Relaxed structures: In0.25Al0.75P/GaAs0.8125Sb0.1875 on GaAs(001)

Each layer is strained to the substrate's lattice, and an alloy is one quasirandom cell.

A superlattice of the two layers (Al17As20Ga24In7P24Sb4), relaxed in r2SCAN:
96
Lattice="7.9917 0 0 0 7.9917 0 0 0 33.8599" pbc="T T T"
In 7.945 0.003 0.633
Al 4.041 0.104 0.714
Al 4.033 3.898 0.705
Al 7.952 3.982 0.651
P 1.983 3.97 1.903
P 2.079 0.025 1.987
P 6.005 3.967 2.085
P 5.914 0.03 2.171
In 2.017 5.975 3.446
Al 5.977 5.981 3.426
In 1.988 2.017 3.501
Al 5.994 2.013 3.501
P 7.879 5.994 4.845
P 4.091 2.007 4.921
P 7.888 1.999 4.931
P 4.113 5.983 4.872
Al 4.039 4.015 6.19
Al 7.941 4.024 6.195
Al 4.042 7.972 6.194
Al 7.944 7.965 6.198
P 2.006 4.099 7.42
P 1.999 7.891 7.443
P 5.978 4.001 7.556
P 5.992 7.987 7.578
In 2.018 2.012 8.87
Al 5.978 2.013 8.874
Al 2.015 5.98 8.863
Al 5.979 5.98 8.877
P 7.982 5.897 10.148
P 7.882 2.094 10.241
P 4.01 5.994 10.229
P 4.111 1.996 10.322
Al 4.041 4.018 11.593
Al 7.94 4.019 11.597
Al 4.046 7.969 11.601
In 7.931 7.968 11.611
P 1.997 4.005 12.8
P 2.099 7.985 12.898
P 5.985 4.022 13.014
P 5.881 7.971 13.113
In 2.03 2.025 14.361
Al 5.966 2.02 14.367
In 2.018 5.968 14.388
Al 5.974 5.975 14.417
P 7.895 2.002 15.74
P 4.098 2.02 15.824
P 4.09 5.973 15.846
P 7.898 5.991 15.803
Ga 4.032 0.005 17.121
Ga 7.951 0.03 17.08
Ga 7.951 3.967 17.088
Ga 4.032 3.992 17.16
As 1.982 0.025 18.475
As 1.975 3.971 18.49
As 6.009 0.024 18.557
As 6.017 3.973 18.573
Ga 1.92 5.997 19.857
Ga 6.077 5.998 19.915
Ga 2.002 1.996 19.953
Ga 5.992 1.995 20.01
As 0.015 1.996 21.38
As 3.984 1.997 21.429
As 0.018 5.996 21.368
Sb 3.983 5.995 21.413
Ga 0.009 0.001 22.785
Ga 0.009 3.995 22.786
Ga 3.991 0.082 22.937
Ga 3.991 3.914 22.937
As 1.942 0.014 24.276
As 6.052 0.014 24.266
As 1.944 3.982 24.281
As 6.05 3.982 24.271
Ga 1.89 1.995 25.7
Ga 6.103 1.995 25.698
Ga 1.906 5.997 25.681
Ga 6.088 5.997 25.679
As 0.003 1.995 27.207
Sb 3.994 1.985 27.202
As 0.003 5.995 27.204
Sb 3.995 6.006 27.203
Ga 0.006 0.013 28.639
Ga 0.007 3.981 28.63
Ga 3.99 -0.001 28.838
Ga 3.99 3.995 28.792
As 6.051 0.014 30.139
As 1.961 3.98 30.132
As 6.032 3.977 30.099
As 1.941 0.014 30.168
Ga 1.909 5.977 31.538
Ga 6.084 5.975 31.488
Ga 1.99 2.013 31.609
Ga 6.004 2.013 31.565
As 4.021 1.999 33.028
As 7.97 2.096 32.986
As 7.967 5.888 32.994
Sb 4.022 5.999 33.034
